Relaxed structures from a DFT study of these cases:
- tetrakis(dimethylamido)hafnium adsorbed on a full inhibitor layer of diethyl sulfide (bound by Et2S → C2H5S* + C2H5*; 2.5 per nm²) on bare Ru(0001)
- the reaction Hf(NMe2)4 → C8H23HfN4* + H* (by C-H scission; Hf(NMe2)4 = tetrakis(dimethylamido)hafnium) at a full inhibitor layer of diethyl sulfide (bound by Et2S → C2H5S* + C2H5*; 2.5 per nm²) on bare Ru(0001)
- the reaction Hf(NMe2)4 → Hf(NMe2)3* + NMe2* (Hf(NMe2)4 = tetrakis(dimethylamido)hafnium) at a full inhibitor layer of diethyl sulfide (bound by Et2S → C2H5S* + C2H5*; 2.5 per nm²) on bare Ru(0001)
- the reaction [C2H5S]* + Hf(NMe2)4 → NMe2* + [C2H5S]Hf(NMe2)3 (Hf(NMe2)4 = tetrakis(dimethylamido)hafnium) at a full inhibitor layer of diethyl sulfide (bound by Et2S → C2H5S* + C2H5*; 2.5 per nm²) on bare Ru(0001)
- tetrakis(dimethylamido)hafnium adsorbed on a full inhibitor layer of diethyl sulfide (bound by Et2S → C2H5S* + C2H5*; 2.5 per nm²), less one molecule per cell, on bare Ru(0001)
- the reaction Hf(NMe2)4 → Hf(NMe2)3* + NMe2* (Hf(NMe2)4 = tetrakis(dimethylamido)hafnium) at a full inhibitor layer of diethyl sulfide (bound by Et2S → C2H5S* + C2H5*; 2.5 per nm²), less one molecule per cell, on bare Ru(0001)
- the reaction Hf(NMe2)4 → C8H23HfN4* + H* (by C-H scission; Hf(NMe2)4 = tetrakis(dimethylamido)hafnium) at a full inhibitor layer of diethyl sulfide (bound by Et2S → C2H5S* + C2H5*; 2.5 per nm²), less one molecule per cell, on bare Ru(0001)
- the reaction [C2H5S]* + Hf(NMe2)4 → NMe2* + [C2H5S]Hf(NMe2)3 (Hf(NMe2)4 = tetrakis(dimethylamido)hafnium) at a full inhibitor layer of diethyl sulfide (bound by Et2S → C2H5S* + C2H5*; 2.5 per nm²), less one molecule per cell, on bare Ru(0001)

They can include metastable forms and reference structures, such as a clean host or a free molecule. Learned potentials proposed many of the starting structures, and made any amorphous part.

A slab (C24H64HfN4Ru100S4), relaxed in r2SCAN+rVV10 with the first 50 atoms held:
197
Lattice="13.485 0 0 -6.7425 11.6784 0 0 0 30" pbc="T T F"
Ru 0 1.557 6
Ru 2.697 1.557 6
Ru 5.394 1.557 6
Ru 8.091 1.557 6
Ru 10.788 1.557 6
Ru -1.349 3.893 6
Ru 1.348 3.893 6
Ru 4.045 3.893 6
Ru 6.742 3.893 6
Ru 9.439 3.893 6
Ru -2.697 6.229 6
Ru 0 6.229 6
Ru 2.697 6.229 6
Ru 5.394 6.229 6
Ru 8.091 6.229 6
Ru -4.046 8.564 6
Ru -1.349 8.564 6
Ru 1.348 8.564 6
Ru 4.045 8.564 6
Ru 6.742 8.564 6
Ru -5.394 10.9 6
Ru -2.697 10.9 6
Ru 0 10.9 6
Ru 2.697 10.9 6
Ru 5.394 10.9 6
Ru 1.348 0.779 8.126
Ru 4.045 0.779 8.126
Ru 6.742 0.779 8.126
Ru 9.439 0.779 8.126
Ru 12.136 0.779 8.126
Ru 0 3.114 8.126
Ru 2.697 3.114 8.126
Ru 5.394 3.114 8.126
Ru 8.091 3.114 8.126
Ru 10.788 3.114 8.126
Ru -1.349 5.45 8.126
Ru 1.348 5.45 8.126
Ru 4.045 5.45 8.126
Ru 6.742 5.45 8.126
Ru 9.439 5.45 8.126
Ru -2.697 7.786 8.126
Ru 0 7.786 8.126
Ru 2.697 7.786 8.126
Ru 5.394 7.786 8.126
Ru 8.091 7.786 8.126
Ru -4.046 10.121 8.126
Ru -1.349 10.121 8.126
Ru 1.348 10.121 8.126
Ru 4.045 10.121 8.126
Ru 6.742 10.121 8.126
Ru 0.001 1.552 10.232
Ru 5.395 1.576 10.241
Ru 10.784 1.558 10.234
Ru 6.728 3.881 10.243
Ru -2.695 6.231 10.242
Ru 0.002 6.231 10.22
Ru -4.047 8.563 10.239
Ru -1.35 8.56 10.246
Ru 4.048 8.563 10.234
Ru -2.696 10.889 10.247
Ru 2.691 1.558 10.258
Ru 8.096 1.555 10.265
Ru -1.357 3.903 10.251
Ru 1.349 3.898 10.251
Ru 4.056 3.88 10.251
Ru 9.442 3.893 10.255
Ru 2.689 6.228 10.264
Ru 5.395 6.226 10.268
Ru 8.1 6.226 10.251
Ru 6.741 8.548 10.255
Ru 1.33 8.569 10.276
Ru -5.385 10.905 10.253
Ru -0.005 10.895 10.253
Ru 2.703 10.918 10.257
Ru 5.384 10.907 10.251
Ru 1.367 0.763 12.338
Ru 4.034 0.758 12.288
Ru 6.714 0.788 12.28
Ru 12.101 0.764 12.319
Ru -0.009 3.112 12.308
Ru 2.697 3.132 12.278
Ru 8.107 3.123 12.306
Ru 10.772 3.115 12.285
Ru -1.399 5.417 12.341
Ru 1.355 5.432 12.334
Ru 4.02 5.414 12.303
Ru 9.401 5.377 12.33
Ru 6.768 5.457 12.289
Ru -2.705 7.786 12.32
Ru 2.685 7.789 12.311
Ru 5.421 7.765 12.334
Ru 8.063 7.777 12.33
Ru -4.054 10.136 12.323
Ru 1.353 10.142 12.305
Ru 4.059 10.132 12.314
Ru 6.743 10.118 12.262
Ru -1.312 10.196 12.336
Ru 9.416 0.751 12.366
Ru 5.344 3.155 12.358
Ru -0.014 7.834 12.353
S -0.006 1.566 14.002
S -0.009 6.22 13.99
S 4.037 8.542 14.007
S -4.096 8.584 14.022
C 8.341 4.631 14.095
C -1.345 11.551 14.069
H 4.436 0.466 14.225
H 6.181 0.674 14.23
H 8.075 3.52 14.212
H 7.366 5.135 14.335
C 8.958 0.17 14.39
H 3.584 5.149 14.35
C 4.977 3.422 14.467
H 1.805 10.809 14.455
H 8.142 0.814 14.73
H 4.273 2.638 14.77
H 5.934 3.189 14.949
C 4.463 4.775 14.941
H 5.229 5.553 14.928
H 10.229 4.35 15.126
H 4.249 11.403 15.051
H -1.945 9.804 15.215
C 9.299 4.908 15.261
H 9.565 5.967 15.299
H -0.236 10.193 15.34
C -1.236 10.628 15.289
C 10.121 0.299 15.37
H 10.438 1.345 15.436
H 1.71 3.352 15.518
H -5.789 10.409 15.506
H 2.343 1.733 15.814
C 0.191 1.852 15.815
C 0.141 6.15 15.826
C 3.993 8.413 15.849
C -4.397 8.802 15.842
H -4.156 10.943 15.881
H 4.047 4.734 15.96
H 1.152 6.503 16.043
H 6.131 8.315 16.025
C 1.558 2.437 16.098
H -0.623 2.526 16.091
H 0.069 5.091 16.084
H 3.787 7.36 16.054
H 8.373 8.023 16.111
C -4.913 10.195 16.123
H 8.861 4.631 16.229
H -1.921 6.634 16.207
H -0.838 8.031 16.192
H 3.138 9.016 16.166
H -1.425 11.17 16.225
H 0.033 0.889 16.305
H -3.448 8.596 16.343
H 5.464 9.935 16.257
H 3.093 11.65 16.382
C -0.928 6.987 16.492
C 5.299 8.875 16.454
H 6.368 1.736 16.649
H 6.957 6.015 16.646
H 8.063 2.242 16.752
H 7.624 0.568 17.105
H 6.26 4.448 17.078
C 7.297 1.612 17.226
H 1.665 2.67 17.161
H -2.056 4.113 17.224
H -5.188 10.294 17.178
C 6.554 5.42 17.483
H 5.296 8.72 17.537
H -0.837 6.927 17.58
H 11.161 1.68 17.762
H 5.64 5.931 17.828
H -2.875 5.293 18.25
C -2.384 4.317 18.256
H 8.453 7.153 18.333
N 7.519 5.262 18.545
N 7.119 1.967 18.62
N 10.206 3.298 18.749
H 5.158 1.199 18.799
C 10.829 1.99 18.765
H -1.475 4.398 18.875
H 10.127 1.229 19.123
C 7.942 6.535 19.088
H 6.441 0.06 19.23
C 6.149 1.121 19.273
Hf 8.254 3.511 19.292
H 11.71 1.968 19.426
H 7.09 7.123 19.466
H 8.637 6.392 19.923
H 6.044 1.396 20.325
H 6.141 4.121 21.102
N 8.166 3.595 21.319
H 10.131 3.133 21.86
C 6.888 3.965 21.89
C 9.182 3.403 22.326
H 6.951 4.901 22.468
H 6.497 3.189 22.565
H 9.344 4.316 22.92
H 8.911 2.605 23.033

A slab (C24H64HfN4Ru100S4), relaxed in r2SCAN+rVV10 with the first 50 atoms held:
197
Lattice="13.485 0 0 -6.7425 11.6784 0 0 0 30" pbc="T T F"
Ru 0 1.557 6
Ru 2.697 1.557 6
Ru 5.394 1.557 6
Ru 8.091 1.557 6
Ru 10.788 1.557 6
Ru -1.349 3.893 6
Ru 1.348 3.893 6
Ru 4.045 3.893 6
Ru 6.742 3.893 6
Ru 9.439 3.893 6
Ru -2.697 6.229 6
Ru 0 6.229 6
Ru 2.697 6.229 6
Ru 5.394 6.229 6
Ru 8.091 6.229 6
Ru -4.046 8.564 6
Ru -1.349 8.564 6
Ru 1.348 8.564 6
Ru 4.045 8.564 6
Ru 6.742 8.564 6
Ru -5.394 10.9 6
Ru -2.697 10.9 6
Ru 0 10.9 6
Ru 2.697 10.9 6
Ru 5.394 10.9 6
Ru 1.348 0.779 8.126
Ru 4.045 0.779 8.126
Ru 6.742 0.779 8.126
Ru 9.439 0.779 8.126
Ru 12.136 0.779 8.126
Ru 0 3.114 8.126
Ru 2.697 3.114 8.126
Ru 5.394 3.114 8.126
Ru 8.091 3.114 8.126
Ru 10.788 3.114 8.126
Ru -1.349 5.45 8.126
Ru 1.348 5.45 8.126
Ru 4.045 5.45 8.126
Ru 6.742 5.45 8.126
Ru 9.439 5.45 8.126
Ru -2.697 7.786 8.126
Ru 0 7.786 8.126
Ru 2.697 7.786 8.126
Ru 5.394 7.786 8.126
Ru 8.091 7.786 8.126
Ru -4.046 10.121 8.126
Ru -1.349 10.121 8.126
Ru 1.348 10.121 8.126
Ru 4.045 10.121 8.126
Ru 6.742 10.121 8.126
Ru 0.001 1.552 10.232
Ru 5.393 1.569 10.249
Ru 10.784 1.559 10.23
Ru 4.048 3.904 10.226
Ru -2.697 6.23 10.244
Ru -0.001 6.232 10.222
Ru 2.697 6.228 10.244
Ru 8.099 6.224 10.248
Ru -4.046 8.562 10.24
Ru -1.35 8.562 10.247
Ru 4.048 8.562 10.235
Ru -2.694 10.891 10.246
Ru 5.384 10.906 10.248
Ru 2.687 1.555 10.261
Ru 8.101 1.553 10.263
Ru -1.357 3.9 10.252
Ru 1.344 3.897 10.253
Ru 6.734 3.883 10.252
Ru 9.441 3.891 10.259
Ru 5.391 6.228 10.26
Ru 6.74 8.55 10.257
Ru 1.334 8.567 10.275
Ru -5.387 10.908 10.255
Ru -0.005 10.897 10.253
Ru 2.705 10.917 10.254
Ru 4.033 0.742 12.292
Ru 1.364 0.764 12.338
Ru 6.72 0.786 12.276
Ru 12.099 0.763 12.317
Ru -0.011 3.109 12.308
Ru 2.716 3.145 12.298
Ru 5.372 3.138 12.308
Ru 8.107 3.12 12.309
Ru 10.774 3.116 12.286
Ru -1.398 5.42 12.341
Ru 4.033 5.377 12.33
Ru 9.396 5.375 12.333
Ru 1.341 5.45 12.322
Ru 6.771 5.459 12.298
Ru -2.706 7.789 12.32
Ru -0.015 7.83 12.349
Ru 2.694 7.775 12.314
Ru 5.414 7.754 12.34
Ru 8.065 7.78 12.326
Ru -4.057 10.133 12.32
Ru 1.36 10.137 12.303
Ru 4.06 10.127 12.314
Ru 6.74 10.116 12.263
Ru -1.315 10.198 12.337
Ru 9.416 0.749 12.36
S -0.029 1.558 14.002
C 4.028 4.029 14.038
S -0.018 6.226 13.995
S -4.103 8.591 14.024
S 4.037 8.555 14.009
C 8.263 4.653 14.084
C -1.375 11.556 14.074
H 4.404 0.479 14.227
H 6.147 0.678 14.237
H 3.17 3.276 14.182
H 4.948 3.354 14.213
H 8.011 3.542 14.223
H 7.269 5.147 14.306
C 8.892 0.146 14.356
H 1.787 10.764 14.422
H 8.042 0.751 14.676
H 4.178 11.478 15.079
H 10.137 4.436 15.156
H -1.977 9.806 15.212
C 3.947 4.919 15.283
C 9.196 4.984 15.255
H 3.022 5.498 15.251
H 4.781 5.623 15.3
H 9.442 6.048 15.265
C -1.275 10.634 15.294
C 10.019 0.341 15.367
H 10.287 1.401 15.419
H -0.272 10.206 15.352
H -5.732 10.515 15.448
C 0.003 1.767 15.836
H 1.455 3.357 15.798
C 0.049 6.18 15.838
C -4.413 8.862 15.839
H -4.087 10.992 15.84
C 4.001 8.604 15.855
H 2.154 1.75 16.008
H 6.138 8.475 16.029
H -0.86 2.396 16.065
H -0.015 5.123 16.104
H -2.037 6.63 16.106
H 1.039 6.559 16.104
H -0.978 8.044 16.143
H 8.323 8.119 16.117
H 3.164 9.257 16.113
H 5.513 10.124 16.073
C -4.877 10.279 16.085
H 3.964 4.332 16.212
H 8.745 4.732 16.224
H 3.777 7.586 16.176
H -1.474 11.175 16.228
H -0.161 0.776 16.266
H 6.249 2.161 16.275
C 1.309 2.388 16.28
H 9.718 0.023 16.377
C -1.067 7 16.443
H -3.48 8.627 16.355
C 5.323 9.101 16.396
H 7.977 2.459 16.539
H 6.984 6.336 16.668
H 7.317 0.84 16.789
C 7.108 1.911 16.924
H 6.216 4.779 17.003
H -5.164 10.412 17.133
H -2.123 4.038 17.236
H 1.315 2.532 17.364
C 6.539 5.715 17.463
H -1.031 6.944 17.534
H 5.327 9.074 17.49
H 10.96 1.635 17.834
H 5.637 6.243 17.817
C 10.996 4.284 18.246
H -2.931 5.282 18.193
H 4.817 1.674 18.289
N 6.853 2.241 18.311
N 7.47 5.455 18.533
H 8.496 7.306 18.455
N 10.027 3.324 18.716
H 5.934 0.397 18.794
C 5.748 1.481 18.847
C 10.579 1.987 18.804
H -1.609 4.336 18.907
H 9.815 1.271 19.129
Hf 8.067 3.619 19.186
C 7.943 6.668 19.162
H 11.41 1.935 19.525
H 7.114 7.272 19.565
H 5.573 1.739 19.894
H 8.616 6.439 19.995
H 5.921 4.328 20.998
N 7.86 3.535 21.206
H 9.737 2.79 21.759
C 6.608 3.987 21.781
C 8.801 3.113 22.218
H 6.101 3.186 22.34
H 6.756 4.828 22.476
H 8.408 2.276 22.815
H 9.036 3.927 22.921

A slab (C16H40Ru100S4), relaxed in r2SCAN+rVV10 with the first 50 atoms held:
160
Lattice="13.485 0 0 -6.7425 11.6784 0 0 0 25" pbc="T T F"
Ru 0 1.557 6
Ru 2.697 1.557 6
Ru 5.394 1.557 6
Ru 8.091 1.557 6
Ru 10.788 1.557 6
Ru -1.349 3.893 6
Ru 1.348 3.893 6
Ru 4.045 3.893 6
Ru 6.742 3.893 6
Ru 9.439 3.893 6
Ru -2.697 6.229 6
Ru 0 6.229 6
Ru 2.697 6.229 6
Ru 5.394 6.229 6
Ru 8.091 6.229 6
Ru -4.046 8.564 6
Ru -1.349 8.564 6
Ru 1.348 8.564 6
Ru 4.045 8.564 6
Ru 6.742 8.564 6
Ru -5.394 10.9 6
Ru -2.697 10.9 6
Ru 0 10.9 6
Ru 2.697 10.9 6
Ru 5.394 10.9 6
Ru 1.348 0.779 8.126
Ru 4.045 0.779 8.126
Ru 6.742 0.779 8.126
Ru 9.439 0.779 8.126
Ru 12.136 0.779 8.126
Ru 0 3.114 8.126
Ru 2.697 3.114 8.126
Ru 5.394 3.114 8.126
Ru 8.091 3.114 8.126
Ru 10.788 3.114 8.126
Ru -1.349 5.45 8.126
Ru 1.348 5.45 8.126
Ru 4.045 5.45 8.126
Ru 6.742 5.45 8.126
Ru 9.439 5.45 8.126
Ru -2.697 7.786 8.126
Ru 0 7.786 8.126
Ru 2.697 7.786 8.126
Ru 5.394 7.786 8.126
Ru 8.091 7.786 8.126
Ru -4.046 10.121 8.126
Ru -1.349 10.121 8.126
Ru 1.348 10.121 8.126
Ru 4.045 10.121 8.126
Ru 6.742 10.121 8.126
Ru 0 1.552 10.232
Ru 5.394 1.568 10.249
Ru 10.783 1.557 10.235
Ru 4.048 3.905 10.227
Ru 6.734 3.882 10.248
Ru -2.696 6.229 10.246
Ru -0.001 6.23 10.222
Ru 2.697 6.227 10.243
Ru 8.1 6.225 10.246
Ru -4.047 8.562 10.241
Ru -1.351 8.561 10.246
Ru 4.048 8.563 10.235
Ru -2.695 10.892 10.246
Ru 5.383 10.906 10.248
Ru 2.689 1.555 10.264
Ru 8.101 1.554 10.264
Ru -1.357 3.901 10.252
Ru 1.346 3.897 10.254
Ru 9.442 3.891 10.259
Ru 5.389 6.23 10.259
Ru 6.739 8.549 10.256
Ru 1.334 8.567 10.269
Ru -5.386 10.909 10.256
Ru -0.004 10.898 10.251
Ru 2.706 10.919 10.257
Ru 4.037 0.743 12.294
Ru 1.364 0.764 12.338
Ru 6.723 0.779 12.279
Ru 12.102 0.762 12.318
Ru -0.01 3.111 12.305
Ru 2.72 3.146 12.3
Ru 5.374 3.137 12.303
Ru 8.107 3.12 12.305
Ru 10.775 3.119 12.288
Ru -1.4 5.418 12.344
Ru 4.036 5.377 12.331
Ru 9.395 5.372 12.338
Ru 1.343 5.45 12.323
Ru 6.772 5.459 12.293
Ru -2.707 7.789 12.321
Ru -0.013 7.833 12.348
Ru 2.693 7.775 12.31
Ru 5.411 7.758 12.34
Ru 8.066 7.781 12.324
Ru -4.057 10.133 12.322
Ru 1.352 10.127 12.294
Ru 4.057 10.131 12.316
Ru 6.74 10.116 12.263
Ru -1.312 10.197 12.336
Ru 9.416 0.753 12.373
S -0.025 1.566 14.002
C 4.061 4.039 14.041
S -0.017 6.233 13.992
S -4.11 8.591 14.027
S 4.02 8.559 14.008
C 8.24 4.672 14.072
C -1.342 11.553 14.065
H 4.45 0.495 14.226
H 6.201 0.664 14.214
H 3.195 3.299 14.188
H 4.974 3.345 14.194
H 7.992 3.561 14.213
H 7.228 5.16 14.254
C 8.969 0.253 14.426
H 1.825 10.894 14.51
H 8.153 0.903 14.758
H 4.25 11.48 15.104
H 10.032 4.455 15.272
C 4.026 4.904 15.307
C 9.097 5.019 15.297
H 3.105 5.492 15.314
H 4.867 5.6 15.318
H 9.355 6.078 15.299
H -2.009 9.882 15.275
H -0.272 10.147 15.318
C -1.239 10.652 15.301
C 10.138 0.416 15.393
H 10.48 1.454 15.394
H -5.798 10.501 15.414
C 0.021 1.799 15.834
H 1.485 3.377 15.756
C 0.047 6.22 15.834
C 3.899 8.592 15.85
C -4.465 8.866 15.833
H -4.161 10.999 15.808
H 2.174 1.768 15.978
H -0.834 2.439 16.062
H 0.077 5.166 16.118
H -2.073 6.486 16.096
H 0.998 6.69 16.094
H 3.55 7.6 16.141
H -1.147 7.989 16.102
H 8.271 8.119 16.099
H 3.125 9.328 16.075
H 5.564 9.926 16.147
C -4.944 10.281 16.059
H 4.061 4.297 16.221
H 8.571 4.787 16.233
H 5.992 8.213 16.161
H -1.349 11.225 16.231
H -0.146 0.815 16.276
C 1.338 2.415 16.253
H 9.848 0.156 16.423
C -1.141 6.948 16.424
H -3.54 8.643 16.369
C 5.235 8.937 16.468
H -5.238 10.424 17.103
H 1.359 2.573 17.335
H -1.101 6.919 17.517
H 5.166 8.933 17.559

A slab (C24H64HfN4Ru100S4), relaxed in r2SCAN+rVV10 with the first 50 atoms held:
197
Lattice="13.485 0 0 -6.7425 11.6784 0 0 0 30" pbc="T T F"
Ru 0 1.557 6
Ru 2.697 1.557 6
Ru 5.394 1.557 6
Ru 8.091 1.557 6
Ru 10.788 1.557 6
Ru -1.349 3.893 6
Ru 1.348 3.893 6
Ru 4.045 3.893 6
Ru 6.742 3.893 6
Ru 9.439 3.893 6
Ru -2.697 6.229 6
Ru 0 6.229 6
Ru 2.697 6.229 6
Ru 5.394 6.229 6
Ru 8.091 6.229 6
Ru -4.046 8.564 6
Ru -1.349 8.564 6
Ru 1.348 8.564 6
Ru 4.045 8.564 6
Ru 6.742 8.564 6
Ru -5.394 10.9 6
Ru -2.697 10.9 6
Ru 0 10.9 6
Ru 2.697 10.9 6
Ru 5.394 10.9 6
Ru 1.348 0.779 8.126
Ru 4.045 0.779 8.126
Ru 6.742 0.779 8.126
Ru 9.439 0.779 8.126
Ru 12.136 0.779 8.126
Ru 0 3.114 8.126
Ru 2.697 3.114 8.126
Ru 5.394 3.114 8.126
Ru 8.091 3.114 8.126
Ru 10.788 3.114 8.126
Ru -1.349 5.45 8.126
Ru 1.348 5.45 8.126
Ru 4.045 5.45 8.126
Ru 6.742 5.45 8.126
Ru 9.439 5.45 8.126
Ru -2.697 7.786 8.126
Ru 0 7.786 8.126
Ru 2.697 7.786 8.126
Ru 5.394 7.786 8.126
Ru 8.091 7.786 8.126
Ru -4.046 10.121 8.126
Ru -1.349 10.121 8.126
Ru 1.348 10.121 8.126
Ru 4.045 10.121 8.126
Ru 6.742 10.121 8.126
Ru 0.003 1.55 10.23
Ru 5.389 1.563 10.247
Ru 10.788 1.553 10.246
Ru -1.349 3.896 10.248
Ru 4.053 3.904 10.226
Ru 0.003 6.235 10.228
Ru 2.7 6.23 10.245
Ru 8.09 6.211 10.243
Ru 6.745 8.548 10.241
Ru -4.046 8.566 10.236
Ru -1.344 8.563 10.243
Ru 4.044 8.563 10.229
Ru -5.384 10.908 10.247
Ru -2.693 10.892 10.242
Ru -0.005 10.894 10.247
Ru 5.389 10.908 10.244
Ru 2.688 1.549 10.253
Ru 8.103 1.555 10.261
Ru 1.344 3.896 10.252
Ru 6.741 3.898 10.262
Ru 9.425 3.901 10.264
Ru -2.713 6.219 10.26
Ru 5.399 6.223 10.251
Ru 1.337 8.569 10.272
Ru 2.705 10.923 10.252
Ru 4.034 0.737 12.293
Ru 1.366 0.757 12.334
Ru 6.723 0.779 12.263
Ru 12.118 0.756 12.314
Ru 0.003 3.105 12.299
Ru 2.717 3.125 12.286
Ru 5.379 3.129 12.291
Ru 8.077 3.11 12.303
Ru 10.763 3.109 12.291
Ru -1.328 5.467 12.292
Ru 1.356 5.453 12.318
Ru -2.688 7.799 12.305
Ru 0 7.828 12.342
Ru 2.701 7.785 12.31
Ru 5.406 7.815 12.33
Ru 8.092 7.775 12.299
Ru -4.057 10.131 12.317
Ru 1.365 10.147 12.305
Ru 4.06 10.133 12.298
Ru 6.753 10.105 12.255
Ru -1.318 10.194 12.326
Ru 9.411 0.74 12.359
Ru 3.992 5.35 12.351
Ru 6.812 5.424 12.424
Ru 9.507 5.395 12.372
H 5.359 6.197 13.158
S -0.011 1.534 14.007
S 0.005 6.237 14.036
S -4.111 8.604 14.029
S 4.038 8.592 14.018
H 3.103 3.174 14.133
C 3.882 4.033 14.078
C -1.405 11.504 14.08
H 4.381 0.434 14.236
C 8.871 0.071 14.339
H 6.131 0.594 14.269
H 10.479 2.857 14.263
H 4.847 3.475 14.277
H 1.721 10.695 14.336
H 8.374 3.313 14.403
C 10.106 5.066 14.442
H 6.733 2.611 14.545
C 6.907 5.609 14.637
H 8.031 0.663 14.712
H 7.783 6.259 14.73
H -1.61 3.826 14.788
C 10.79 3.773 14.849
H -2.783 5.921 14.762
H 9.147 5.14 14.947
H 6.056 6.219 14.95
H 4.144 11.291 15.046
C 7.49 3.213 15.078
H -1.891 9.609 15.062
H 7.34 10.323 15.124
H 2.605 5.282 15.279
C -1.324 10.519 15.253
C 9.99 0.137 15.379
C 3.585 4.81 15.363
H -0.284 10.223 15.403
N 6.982 4.473 15.538
H 4.327 5.59 15.529
H 6.75 8.691 15.453
H 10.277 1.176 15.552
C -4.625 8.949 15.776
C 7.44 9.464 15.797
H 2.085 0.72 15.898
C 0.054 1.443 15.855
H 7.862 2.593 15.915
H 10.507 3.455 15.865
C -0.191 6.038 15.877
H 2.065 7.564 15.93
C 3.98 8.526 15.868
H -0.762 5.118 16.008
H -1.856 7.403 16.049
H 1.975 9.321 15.977
H 13.052 0.503 16.119
H 1.939 2.471 16.071
H -0.56 2.27 16.218
H 3.592 4.152 16.244
H 4.558 7.647 16.162
H 4.495 9.423 16.218
H -3.906 9.672 16.165
H -1.69 10.965 16.185
C 1.484 1.517 16.344
H 0.812 5.881 16.278
H -4.515 8.007 16.319
C 2.542 8.459 16.33
H 2.928 11.401 16.346
H 5.472 1.712 16.362
H -0.288 8.134 16.386
C -0.881 7.228 16.507
H 7.157 9.772 16.808
H 9.258 5.937 17.098
H 1.52 1.419 17.433
C 5.26 1.616 17.43
H 2.487 8.435 17.422
H 4.174 1.471 17.538
Hf 6.748 4.418 17.559
H -1.029 7.048 17.576
H 10.553 4.898 17.682
H 5.748 0.698 17.789
C 9.605 5.38 17.975
N 5.717 2.778 18.151
N 5.753 6.07 18.242
H 7.414 7.359 18.166
H 5.848 8.181 18.165
H 3.77 6.806 18.311
N 8.615 4.414 18.397
H 3.933 5.061 18.531
C 6.399 7.321 18.574
C 4.4 6.023 18.756
H 9.842 6.107 18.769
H 9.999 3.003 19.15
C 9.111 3.574 19.462
C 5.397 2.713 19.562
H 4.311 2.654 19.733
H 6.473 7.471 19.663
H 8.35 2.853 19.773
H 4.37 6.168 19.848
H 5.857 1.841 20.05
H 5.759 3.608 20.086
H 9.402 4.161 20.347
